Relaxed surfaces of Ni2Sn2Zn (P-3m1)

Miller indices refer to the conventional cell with roughly a = 4.2 Å, c = 5.2 Å. A slab's termination, or an adsorbate's site, needn't be the most stable one. Unless it was free, the lattice is the bulk crystal's, which may come from another functional.

A (0001) slab (6 Ni, 6 Sn and 3 Zn atoms), relaxed in r2SCAN:
15
Lattice="4.2734 0 0 -2.1367 3.7009 0 0 0 28.0462" pbc="T T F"
Sn 0 2.467 7.017
Ni 2.137 1.234 8.062
Zn 0 0 8.667
Ni 0 2.467 9.647
Sn 2.137 1.234 10.538
Sn 0 2.467 12.282
Ni 2.137 1.234 13.236
Zn 0 0 14.023
Ni 0 2.467 14.811
Sn 2.137 1.234 15.764
Sn 0 2.467 17.508
Ni 2.137 1.234 18.399
Zn 0 0 19.379
Ni 0 2.467 19.984
Sn 2.137 1.234 21.029

A (11-20) slab (12 Ni, 12 Sn and 6 Zn atoms), relaxed in r2SCAN:
30
Lattice="5.1587 0 0 0 7.4018 0 0 0 24.9636" pbc="T T F"
Sn 1.748 2.413 6.883
Sn 3.411 4.989 6.883
Zn 0 0 7.217
Ni 4.406 2.507 7.292
Ni 0.753 4.894 7.292
Sn 3.378 1.265 9.231
Sn 1.781 6.137 9.231
Ni 0.766 1.22 9.339
Zn 0 3.701 9.274
Ni 4.393 6.182 9.339
Zn 0 0 11.404
Sn 1.721 2.463 11.42
Ni 4.353 2.479 11.414
Ni 0.806 4.923 11.414
Sn 3.437 4.938 11.42
Ni 0.806 1.222 13.549
Sn 3.437 1.238 13.544
Sn 1.721 6.164 13.544
Ni 4.353 6.18 13.549
Zn 0 3.701 13.56
Ni 4.393 2.481 15.624
Ni 0.766 4.921 15.624
Zn 0 0 15.69
Sn 1.781 2.436 15.732
Sn 3.378 4.966 15.732
Ni 0.753 1.193 17.672
Zn 0 3.701 17.747
Ni 4.406 6.208 17.672
Sn 3.411 1.288 18.08
Sn 1.748 6.114 18.08

A (01-12) slab (12 Ni, 12 Sn and 6 Zn atoms), relaxed in r2SCAN:
30
Lattice="4.2734 0 0 0 9.0221 0 0 0 24.9516" pbc="T T F"
Sn 2.137 3.111 6.973
Sn 2.137 9.012 7.014
Zn 2.137 6.092 7.119
Ni 0 4.699 7.275
Ni 0 7.473 7.363
Zn 0 0.089 9.18
Sn 0 2.994 9.177
Ni 2.137 1.476 9.334
Ni 2.137 7.661 9.324
Sn 0 6.094 9.372
Ni 0 1.617 11.342
Zn 2.137 3.072 11.349
Sn 2.137 0.081 11.439
Ni 0 4.467 11.441
Sn 2.137 6.057 11.431
Sn 0 0.005 13.513
Sn 0 3.051 13.521
Ni 2.137 4.641 13.511
Zn 0 6.037 13.602
Ni 2.137 7.492 13.61
Ni 0 1.447 15.627
Sn 2.137 3.015 15.579
Ni 0 7.633 15.617
Sn 2.137 6.114 15.775
Zn 2.137 9.019 15.772
Ni 2.137 1.636 17.588
Ni 2.137 4.409 17.676
Zn 0 3.017 17.832
Sn 0 0.097 17.937
Sn 0 5.997 17.978
